Relaxed structures from a DFT study of these cases:
- an N dangling bond (backed by two Si) with added H near the interface of Si3N4 on Si(001)
- an N dangling bond (backed by two Si) near the interface of Si3N4 on Si(001)

They can include metastable forms and reference structures, such as a clean host or a free molecule. Learned potentials proposed many of the starting structures, and made any amorphous part.

A periodic cell (H17N72Si163, charge +1), relaxed in HSE06:
252
Lattice="11.5491 0 0 0 11.5491 0 0.5542 0.4135 28.1478" pbc="T T T"
N 6.885 3.531 0.047
Si 6.562 8.942 0.003
N 11.441 4.993 0.141
N 6.574 10.632 0.136
H 0.063 5.989 0.21
N 4.051 3.917 0.47
N 4.162 0.222 0.579
Si 9.719 0.435 0.788
Si 9.726 8.472 0.935
Si 9.936 4.54 0.971
Si 2.498 3.439 1.133
Si 5.65 3.793 1.21
Si 2.557 11.517 1.226
Si 2.828 7.717 1.344
Si 5.649 11.401 1.402
Si 5.224 7.834 1.543
Si 9.962 2.35 2.231
Si 2.136 5.653 2.35
Si 9.777 6.388 2.379
Si 5.889 5.806 2.506
Si 9.639 10.177 2.501
Si 5.997 1.908 2.578
Si 2.171 9.63 2.589
Si 2.274 1.8 2.716
Si 5.718 9.666 2.935
Si 8.036 2.154 3.733
Si 0.192 6.041 3.695
Si 0.207 2.139 3.79
Si 7.88 6.047 3.768
Si 0.103 9.877 3.77
Si 3.975 5.766 3.89
Si 7.821 9.85 3.958
Si 4.155 1.926 4.058
Si 3.842 9.743 4.227
Si 0.181 4.106 5.121
Si 7.93 4.078 5.122
Si 0.169 7.918 5.149
Si 0.165 0.22 5.203
Si 7.899 0.269 5.237
Si 7.856 7.881 5.247
Si 4.05 3.924 5.311
Si 3.962 7.692 5.321
Si 4.009 0.12 5.508
Si 9.829 4.056 6.523
Si 9.811 0.179 6.608
Si 2.066 4.029 6.569
Si 6.027 4.029 6.566
Si 5.936 7.842 6.605
Si 2.025 7.853 6.612
Si 9.81 7.861 6.556
Si 2.012 0.205 6.693
Si 6.018 0.185 6.692
Si 9.811 2.149 7.925
Si 9.811 5.949 7.942
Si 5.978 2.144 7.986
Si 2.038 2.153 7.993
Si 2.058 5.935 7.961
Si 5.967 5.929 7.965
Si 2.071 9.773 7.979
Si 5.975 9.757 7.982
Si 9.809 9.771 7.957
Si 4.01 2.157 9.297
Si 7.909 2.152 9.322
Si 11.71 5.941 9.338
Si 4.01 5.963 9.287
Si 7.89 5.953 9.317
Si 7.888 9.739 9.345
Si 4.021 9.773 9.308
Si 11.684 2.155 9.352
Si 11.715 9.746 9.354
Si 4.016 0.186 10.593
Si 7.889 0.184 10.606
Si 11.719 0.181 10.626
Si 3.996 4.073 10.677
Si 7.876 4.064 10.716
Si 11.716 4.065 10.739
Si 7.872 7.823 10.743
Si 11.731 7.827 10.75
Si 4.014 7.85 10.699
Si 5.945 0.225 11.924
Si 2.104 0.208 11.956
Si 5.911 4.093 12.042
Si 9.8 11.677 11.968
Si 2.11 4.088 12.092
Si 9.796 4.082 12.09
Si 2.123 7.832 12.125
Si 5.916 7.828 12.1
Si 9.799 7.788 12.112
Si 2.144 2.111 13.342
Si 5.875 2.131 13.306
Si 9.804 2.068 13.263
Si 2.07 9.861 13.326
Si 5.978 9.867 13.272
Si 9.799 9.768 13.352
Si 2.14 5.934 13.601
Si 5.88 5.916 13.561
Si 9.803 5.923 13.593
Si 7.844 2.032 14.529
Si 11.732 2.038 14.593
Si 4.045 10.022 14.573
Si 7.86 9.742 14.678
Si 11.712 9.78 14.719
Si 4.019 2.208 14.791
Si 7.811 5.849 14.922
Si 11.764 5.93 14.989
Si 4.025 5.921 15.117
Si 7.859 11.726 15.91
Si 4.118 8.214 15.963
Si 11.632 11.739 16.006
Si 4.017 0.289 16.11
Si 7.867 3.745 16.083
Si 11.719 3.802 16.1
Si 7.791 7.872 16.141
Si 11.841 7.984 16.247
Si 3.997 3.812 16.582
H 9.616 9.813 17.099
Si 9.686 0.683 17.287
Si 9.799 3.157 17.289
Si 9.751 8.329 17.322
Si 2.367 8.69 17.403
Si 6.031 11.708 17.397
Si 1.992 11.801 17.404
Si 5.909 8.526 17.453
Si 6.176 3.209 17.662
Si 1.809 3.317 17.748
N 6.085 10.13 18.136
N 2.092 10.256 18.225
N 6.285 1.549 18.453
N 1.621 1.651 18.462
N 2.775 7.443 18.54
N 5.651 7.366 18.704
H 6.382 6.667 18.79
N 9.808 3.993 18.868
N 6.652 4.329 18.943
N 1.341 4.532 18.943
H 11.603 7.195 18.884
H 6.683 10.089 18.965
N 4.024 5.096 19.423
Si 4.184 6.832 19.407
N 11.146 9.897 19.428
Si 9.939 11.151 19.41
Si 1.366 7.347 19.552
Si 9.837 8.727 19.636
Si 8.228 4.061 19.677
Si 11.337 4.248 19.763
Si 1.267 10.173 19.795
Si 0.793 1.367 20.06
N 8.768 10.081 20.131
N 10.673 0.893 20.187
Si 6.413 1.678 20.238
Si 5.367 4.291 20.197
Si 2.48 4.913 20.271
H 10.051 1.666 20.39
N 1.638 8.747 20.536
N 7.825 2.623 20.616
N 5.105 2.698 20.699
N 0.513 2.93 20.657
N 1.779 6.36 20.823
N 1.595 11.55 20.795
N 9.304 7.765 20.986
N 8.403 5.049 21.081
H 6.114 8.627 21.076
N 4.19 7.169 21.169
N 10.959 5.07 21.263
N 5.982 0.546 21.497
Si 2.639 7.791 21.515
H 6.519 5.794 21.589
Si 8.331 9.22 21.605
N 5.788 5.099 21.663
Si 9.604 6.155 21.68
N 6.62 9.218 21.731
N 3.1 4.381 21.81
Si 11.254 3.491 22.044
Si 8.305 3.593 21.994
N 3.964 10.351 22.047
Si 4.869 1.755 22.147
Si 4.29 5.705 22.207
Si 2.715 11.433 22.221
N 3.158 1.58 22.341
Si 5.603 10.536 22.27
N 9.789 2.778 22.375
H 11.615 8.73 22.459
Si 2.512 3.101 22.822
H 11.021 11.565 22.816
N 11.326 7.954 23.041
N 2.439 8.076 23.11
N 0.826 3.063 23.22
N 8.98 9.54 23.226
N 9.289 6.423 23.412
N 8.007 3.813 23.706
N 5.433 2.001 23.811
Si 9.835 8.089 23.811
N 2.041 10.862 23.804
N 10.866 11.552 23.821
N 8.225 0.951 23.867
Si 9.113 2.413 23.899
N 4.232 5.936 23.917
Si 1.135 7.441 23.932
N 6.108 10.789 24.006
N 1.378 5.797 24.113
Si 2.702 9.304 24.248
Si 9.215 11.081 24.17
H 4.421 7.931 24.285
Si 6.586 0.85 24.43
N 3.082 3.515 24.373
H 0.609 5.288 24.53
Si 8.4 5.332 24.469
Si 2.84 5.191 24.743
Si 11.995 2.755 24.839
N 4.291 8.819 24.757
Si 0.777 11.547 24.769
N 7.048 6.29 24.899
Si 5.501 5.625 25.017
N 10.285 2.534 25.068
Si 4.468 2.773 25.052
N 1.419 8.464 25.303
Si 5.566 9.776 25.274
N 1.28 1.489 25.549
N 10.108 8.398 25.543
N 5.241 4.118 25.784
N 11.952 4.087 25.92
N 8.81 10.833 25.857
N 9.123 4.905 26.014
N 6.585 1.005 26.191
Si 10.309 3.737 26.244
Si 11.676 9.044 26.228
N 11.866 10.727 26.151
N 3.928 1.716 26.316
N 6.998 8.825 26.3
Si 8.832 9.22 26.339
Si 6.774 7.061 26.449
N 2.828 5.313 26.494
N 5.206 6.489 26.582
N 4.796 10.562 26.557
Si 2.31 1.705 26.929
H 4.018 10.047 26.94
Si 5.05 0.626 26.991
Si 8.005 11.929 27.019
Si 4.454 5.032 27.062
Si 1.435 4.558 27.164
H 10.222 3.268 27.637
Si 8.589 5.091 27.673
N 7.785 6.582 27.718
Si 12.005 11.058 27.818
N 9.038 1.308 27.918
N 2.071 3.165 27.95
N 11.619 9.241 28.019
N 2.033 11.88 28.007
H 7.763 2.975 28.114
H 8.397 7.316 28.061
H 2.989 8.308 28.067
N 8.853 8.996 28.057

A periodic cell (H18N72Si163), relaxed in r2SCAN:
253
Lattice="11.5491 0 0 0 11.5491 0 0.5542 0.4135 28.1478" pbc="T T T"
N 6.863 3.53 0.027
Si 6.566 8.949 0.043
N 11.403 5.029 0.089
N 6.563 10.638 0.125
H 0.109 5.992 0.271
N 4.04 3.937 0.465
N 4.161 0.219 0.572
Si 9.719 0.46 0.802
Si 9.924 4.558 0.977
Si 9.72 8.469 0.975
Si 2.481 3.461 1.144
Si 5.643 3.799 1.213
Si 2.552 11.518 1.237
Si 2.816 7.726 1.326
Si 5.649 11.413 1.413
Si 5.212 7.833 1.544
Si 9.969 2.371 2.219
Si 2.125 5.664 2.343
Si 9.77 6.389 2.375
Si 5.886 5.808 2.508
Si 9.632 10.207 2.486
Si 5.993 1.917 2.577
Si 2.164 9.637 2.576
Si 2.268 1.805 2.703
Si 5.717 9.676 2.93
Si 8.036 2.162 3.725
Si 0.184 6.055 3.701
Si 0.202 2.148 3.789
Si 7.873 6.05 3.771
Si 0.1 9.883 3.768
Si 3.966 5.771 3.887
Si 7.825 9.848 3.954
Si 4.146 1.93 4.055
Si 3.84 9.734 4.22
Si 0.181 4.109 5.111
Si 7.928 4.079 5.117
Si 0.166 7.925 5.142
Si 0.164 0.223 5.195
Si 7.892 0.27 5.227
Si 7.851 7.886 5.242
Si 4.045 3.927 5.301
Si 3.948 7.699 5.318
Si 4.003 0.121 5.493
Si 9.826 4.059 6.517
Si 9.807 0.179 6.601
Si 2.061 4.031 6.564
Si 6.018 4.031 6.56
Si 2.02 7.846 6.613
Si 5.928 7.837 6.599
Si 9.808 7.859 6.554
Si 2.011 0.202 6.689
Si 6.01 0.185 6.685
Si 9.809 2.151 7.917
Si 9.81 5.949 7.937
Si 5.974 2.147 7.98
Si 2.036 2.152 7.987
Si 2.051 5.932 7.96
Si 5.965 5.931 7.959
Si 2.065 9.766 7.975
Si 5.969 9.754 7.974
Si 9.803 9.768 7.952
Si 7.906 2.149 9.317
Si 4.005 2.154 9.295
Si 7.884 5.947 9.312
Si 11.709 5.932 9.338
Si 4.005 5.956 9.286
Si 7.881 9.737 9.339
Si 4.016 9.773 9.305
Si 11.683 2.15 9.35
Si 11.714 9.744 9.352
Si 4.014 0.184 10.594
Si 7.887 0.181 10.601
Si 11.712 0.174 10.627
Si 3.995 4.07 10.68
Si 7.877 4.065 10.715
Si 11.713 4.061 10.742
Si 4.012 7.845 10.698
Si 7.869 7.817 10.74
Si 11.723 7.817 10.747
Si 5.946 0.22 11.921
Si 2.101 0.202 11.956
Si 5.91 4.084 12.042
Si 9.793 11.668 11.966
Si 2.108 4.079 12.097
Si 9.794 4.071 12.09
Si 2.116 7.83 12.121
Si 5.914 7.827 12.1
Si 9.792 7.783 12.109
Si 5.879 2.124 13.311
Si 9.804 2.057 13.262
Si 2.071 9.854 13.331
Si 5.972 9.868 13.278
Si 2.144 2.1 13.351
Si 9.788 9.756 13.356
Si 2.138 5.931 13.601
Si 5.878 5.911 13.56
Si 9.799 5.916 13.593
Si 7.853 2.022 14.523
Si 11.725 2.016 14.589
Si 4.043 10.017 14.575
Si 7.855 9.737 14.682
Si 11.703 9.777 14.711
Si 4.024 2.187 14.79
Si 7.808 5.845 14.919
Si 11.76 5.922 14.986
Si 4.024 5.925 15.116
Si 7.847 11.725 15.919
Si 4.119 8.219 15.98
Si 11.642 11.721 16.021
Si 4.011 0.276 16.128
Si 7.869 3.742 16.073
Si 11.719 3.784 16.09
Si 7.762 7.861 16.153
Si 11.834 7.977 16.242
Si 3.997 3.802 16.567
H 9.605 9.789 17.129
Si 9.681 0.678 17.28
Si 9.8 3.151 17.276
Si 9.736 8.3 17.306
Si 2.352 8.678 17.397
Si 6.029 11.709 17.385
Si 1.992 11.775 17.404
Si 5.904 8.536 17.476
Si 6.174 3.225 17.639
Si 1.81 3.291 17.721
N 6.096 10.14 18.168
N 2.108 10.236 18.262
N 1.631 1.628 18.482
N 6.278 1.56 18.453
N 2.758 7.425 18.546
H 6.374 6.691 18.837
N 5.649 7.402 18.773
N 9.815 3.997 18.866
N 6.66 4.347 18.938
N 1.346 4.508 18.926
H 11.565 7.151 18.872
H 6.83 10.108 18.886
N 4.025 5.112 19.437
Si 4.166 6.849 19.419
N 11.137 9.892 19.434
Si 9.933 11.155 19.396
Si 1.332 7.31 19.515
Si 9.831 8.714 19.612
Si 8.237 4.072 19.663
Si 11.34 4.24 19.753
Si 1.254 10.136 19.8
Si 0.789 1.356 20.052
N 8.756 10.075 20.12
N 10.673 0.869 20.223
Si 6.422 1.702 20.21
Si 5.386 4.323 20.184
Si 2.478 4.87 20.25
H 10.052 1.653 20.395
N 7.839 2.622 20.602
N 1.592 8.697 20.552
N 5.122 2.73 20.705
N 0.519 2.92 20.655
N 1.706 6.291 20.793
N 1.592 11.524 20.819
H 6.186 8.807 20.914
N 9.315 7.761 20.987
N 8.4 5.05 21.08
N 4.105 7.177 21.198
N 10.954 5.056 21.266
N 6.009 0.593 21.512
Si 2.499 7.654 21.531
H 6.518 5.834 21.605
Si 8.368 9.219 21.602
N 5.787 5.136 21.658
Si 9.604 6.147 21.678
N 6.641 9.235 21.721
N 3.098 4.373 21.811
N 4.053 10.427 21.949
Si 11.26 3.48 22.04
Si 8.314 3.587 21.985
H 3.828 9.446 22.031
Si 4.91 1.818 22.162
Si 4.285 5.71 22.214
Si 2.682 11.471 22.223
Si 5.745 10.606 22.279
N 3.198 1.57 22.352
N 9.795 2.77 22.374
H 11.598 8.777 22.507
Si 2.518 3.099 22.829
H 11.028 11.562 22.801
N 11.318 7.977 23.063
N 2.411 8.1 23.109
N 0.834 3.035 23.212
N 8.975 9.535 23.236
N 9.299 6.415 23.416
N 8.003 3.808 23.698
N 5.455 2.034 23.824
Si 9.824 8.081 23.836
N 2.084 10.835 23.801
N 10.89 11.526 23.811
N 8.236 0.95 23.86
Si 9.118 2.416 23.898
N 4.222 5.95 23.919
Si 1.113 7.44 23.95
N 6.119 10.817 24.006
N 1.372 5.796 24.083
Si 9.231 11.081 24.181
H 4.435 7.919 24.258
Si 2.67 9.26 24.338
N 3.092 3.525 24.37
Si 6.607 0.882 24.452
H 0.603 5.276 24.494
Si 8.397 5.324 24.474
Si 2.833 5.198 24.746
N 4.311 8.833 24.685
Si 11.996 2.744 24.837
Si 0.796 11.539 24.772
N 7.049 6.3 24.884
Si 5.501 5.641 25.018
N 10.289 2.516 25.067
Si 4.476 2.795 25.072
N 1.42 8.433 25.345
Si 5.579 9.776 25.274
N 1.3 1.484 25.532
N 10.105 8.393 25.561
N 5.244 4.141 25.792
N 11.957 4.09 25.894
N 8.819 10.837 25.86
N 9.119 4.884 26.008
N 11.892 10.714 26.149
N 6.589 1.018 26.196
Si 10.316 3.727 26.244
N 3.932 1.732 26.317
N 6.993 8.837 26.283
Si 11.668 9.037 26.271
Si 6.776 7.075 26.444
Si 8.827 9.224 26.358
N 2.819 5.338 26.485
N 4.765 10.584 26.509
N 5.198 6.522 26.568
Si 2.312 1.715 26.939
Si 5.047 0.636 27
H 4.056 10.038 26.981
Si 8.011 11.939 27.035
Si 4.447 5.065 27.071
Si 1.421 4.576 27.157
H 10.274 3.259 27.627
Si 8.587 5.081 27.678
N 7.796 6.581 27.689
Si 12.003 11.078 27.827
N 9.043 1.331 27.903
N 2.06 3.181 27.936
H 2.989 8.324 28.043
N 11.609 9.249 28.035
N 2.043 11.882 27.993
H 7.756 2.976 28.12
H 8.389 7.31 28.075
N 8.848 9 28.068

A periodic cell (H18N72Si163), relaxed in HSE06:
253
Lattice="11.5491 0 0 0 11.5491 0 0.5542 0.4135 28.1478" pbc="T T T"
H 7.227 2.574 0.002
N 6.88 3.539 0.04
H 11.529 6.002 0.014
N 11.433 4.995 0.09
Si 6.522 8.967 0.069
N 6.534 10.659 0.136
N 4.049 3.954 0.455
N 4.146 0.25 0.591
Si 9.733 0.461 0.776
Si 9.949 4.549 0.968
Si 9.663 8.493 1.031
Si 2.491 3.467 1.131
Si 5.648 3.814 1.209
Si 2.538 11.518 1.245
Si 2.792 7.726 1.344
Si 5.63 11.433 1.431
Si 5.18 7.84 1.568
Si 9.979 2.365 2.21
Si 2.113 5.658 2.335
Si 9.765 6.383 2.374
Si 5.878 5.815 2.515
Si 9.621 10.242 2.514
Si 5.989 1.935 2.583
Si 2.158 9.641 2.592
Si 2.267 1.815 2.7
Si 5.705 9.69 2.942
Si 8.04 2.167 3.721
Si 0.178 6.055 3.7
Si 0.203 2.156 3.791
Si 7.871 6.05 3.773
Si 0.093 9.89 3.78
Si 3.951 5.772 3.883
Si 7.813 9.87 3.97
Si 4.141 1.938 4.058
Si 3.83 9.741 4.234
Si 0.175 4.114 5.114
Si 7.924 4.081 5.118
Si 0.164 7.926 5.142
Si 0.162 0.232 5.199
Si 7.883 0.287 5.238
Si 7.85 7.892 5.238
Si 4.038 3.934 5.304
Si 3.943 7.698 5.317
Si 3.998 0.132 5.5
Si 9.821 4.062 6.52
Si 9.804 0.187 6.604
Si 2.055 4.035 6.566
Si 6.013 4.033 6.56
Si 2.016 7.849 6.614
Si 5.926 7.841 6.595
Si 9.805 7.861 6.552
Si 2.006 0.21 6.695
Si 6.003 0.196 6.693
Si 9.805 2.155 7.921
Si 9.805 5.952 7.936
Si 9.8 9.771 7.949
Si 2.03 2.16 7.992
Si 5.967 2.155 7.987
Si 2.047 5.936 7.961
Si 5.962 5.934 7.956
Si 2.062 9.77 7.974
Si 5.965 9.758 7.971
Si 3.999 2.159 9.3
Si 7.901 2.153 9.318
Si 7.88 5.949 9.31
Si 11.704 5.935 9.338
Si 4.003 5.958 9.283
Si 7.877 9.739 9.336
Si 4.014 9.775 9.303
Si 11.677 2.154 9.354
Si 11.71 9.747 9.35
Si 4.011 0.185 10.593
Si 7.883 0.183 10.598
Si 11.708 0.174 10.627
Si 3.992 4.075 10.681
Si 7.874 4.068 10.714
Si 11.708 4.065 10.743
Si 4.009 7.847 10.696
Si 7.864 7.819 10.735
Si 11.719 7.819 10.745
Si 5.944 0.22 11.919
Si 2.098 0.201 11.954
Si 5.909 4.085 12.041
Si 9.787 11.668 11.964
Si 2.104 4.081 12.095
Si 9.789 4.074 12.091
Si 2.113 7.83 12.116
Si 5.912 7.827 12.097
Si 9.786 7.784 12.104
Si 2.141 2.101 13.346
Si 5.878 2.124 13.307
Si 9.801 2.057 13.258
Si 2.068 9.852 13.327
Si 5.973 9.866 13.274
Si 9.78 9.755 13.353
Si 2.135 5.932 13.597
Si 5.878 5.912 13.557
Si 9.792 5.92 13.591
Si 7.851 2.022 14.521
Si 11.721 2.016 14.583
Si 4.044 10.01 14.568
Si 7.851 9.733 14.685
Si 11.697 9.772 14.702
Si 4.022 2.187 14.782
Si 7.805 5.847 14.923
Si 11.754 5.924 14.977
Si 4.022 5.918 15.107
Si 7.846 11.725 15.916
Si 4.12 8.21 15.975
Si 11.638 11.716 16.008
Si 4.013 0.271 16.114
Si 7.867 3.738 16.073
Si 11.711 3.787 16.079
Si 7.758 7.863 16.162
Si 11.827 7.976 16.235
Si 3.998 3.805 16.556
H 9.604 9.799 17.136
Si 9.684 0.673 17.272
Si 9.799 3.146 17.276
Si 9.736 8.307 17.307
Si 2.346 8.671 17.379
Si 6.027 11.709 17.377
Si 1.993 11.77 17.378
Si 5.894 8.538 17.483
Si 6.172 3.224 17.638
Si 1.811 3.306 17.698
N 6.093 10.146 18.169
N 2.117 10.231 18.246
N 1.635 1.637 18.439
N 6.269 1.559 18.448
N 2.754 7.436 18.543
N 5.63 7.43 18.801
N 9.814 3.987 18.864
N 6.663 4.336 18.938
N 1.343 4.506 18.915
H 6.363 6.732 18.887
H 11.573 7.206 18.856
H 6.854 10.113 18.854
N 4.022 5.121 19.422
Si 4.147 6.859 19.435
N 11.154 9.874 19.411
Si 9.95 11.136 19.378
Si 1.339 7.329 19.514
Si 9.852 8.698 19.619
Si 8.238 4.058 19.666
Si 11.34 4.235 19.748
Si 1.26 10.12 19.773
Si 0.796 1.37 19.988
N 8.792 10.06 20.133
N 10.702 0.851 20.192
Si 6.422 1.706 20.195
Si 5.385 4.337 20.179
Si 2.476 4.878 20.236
H 10.082 1.62 20.419
N 7.844 2.606 20.607
N 0.524 2.911 20.633
N 1.618 8.706 20.569
N 5.148 2.739 20.712
N 1.634 11.541 20.743
N 1.668 6.282 20.779
H 6.243 8.828 20.909
N 9.362 7.757 21.009
N 8.407 5.037 21.083
N 4.051 7.187 21.207
N 10.951 5.029 21.268
H 3.918 9.724 21.321
N 5.94 0.553 21.475
N 5.784 5.17 21.628
H 6.545 5.831 21.598
Si 2.43 7.609 21.589
Si 8.427 9.216 21.63
Si 9.616 6.133 21.696
N 6.684 9.255 21.722
N 3.117 4.381 21.779
Si 11.267 3.452 22.029
Si 8.338 3.572 21.987
Si 4.92 1.832 22.159
Si 4.287 5.726 22.211
N 3.992 10.316 22.151
Si 2.606 11.596 22.172
N 3.209 1.62 22.298
Si 5.828 10.608 22.331
N 9.806 2.731 22.363
H 11.665 8.801 22.642
Si 2.523 3.136 22.812
H 11.034 11.555 22.848
N 0.849 3.003 23.192
N 11.4 8.038 23.244
N 2.408 8.122 23.166
N 8.998 9.534 23.257
N 9.324 6.418 23.417
Si 3.209 9.507 23.616
N 8.041 3.804 23.694
N 2.127 10.892 23.702
N 5.463 2.024 23.817
N 8.253 0.94 23.879
Si 9.144 2.406 23.904
N 1.48 5.792 23.938
N 4.247 5.911 23.907
Si 9.857 8.08 23.9
N 10.916 11.499 23.856
N 6.12 10.838 24.027
Si 1.185 7.466 24.184
Si 9.254 11.066 24.224
H 0.677 5.267 24.257
N 3.103 3.493 24.358
Si 6.626 0.905 24.477
Si 8.433 5.325 24.48
N 4.453 8.869 24.587
Si 2.852 5.175 24.723
Si 12.027 2.705 24.828
Si 0.84 11.452 24.792
N 7.076 6.282 24.892
Si 5.521 5.631 24.997
H 4.154 7.999 25.011
N 10.317 2.516 25.062
Si 4.482 2.784 25.078
Si 5.657 9.789 25.337
N 1.296 1.421 25.544
N 10.006 8.377 25.617
N 5.265 4.131 25.781
N 12.006 4.076 25.848
N 1.246 7.881 25.768
N 8.81 10.85 25.897
N 9.151 4.882 26.01
N 12.007 10.546 26.131
N 6.587 1.024 26.209
Si 10.368 3.742 26.231
N 3.933 1.708 26.312
N 6.979 8.848 26.308
Si 6.788 7.068 26.435
Si 11.65 8.868 26.364
Si 8.802 9.24 26.41
N 2.848 5.294 26.461
N 5.197 6.529 26.529
N 4.805 10.566 26.564
H 3.918 10.134 26.783
Si 2.311 1.692 26.949
Si 5.052 0.631 27.026
Si 8.006 0.407 27.065
Si 1.443 4.563 27.132
Si 4.46 5.057 27.05
H 10.331 3.258 27.614
Si 8.605 5.083 27.675
N 7.797 6.579 27.687
Si 11.999 11.023 27.794
N 9.028 1.354 27.927
N 2.071 3.17 27.931
N 2.033 11.865 28.005
H 8.362 7.32 28.092
H 2.967 8.323 28.064
N 8.794 9.013 28.121
N 11.53 9.27 28.098
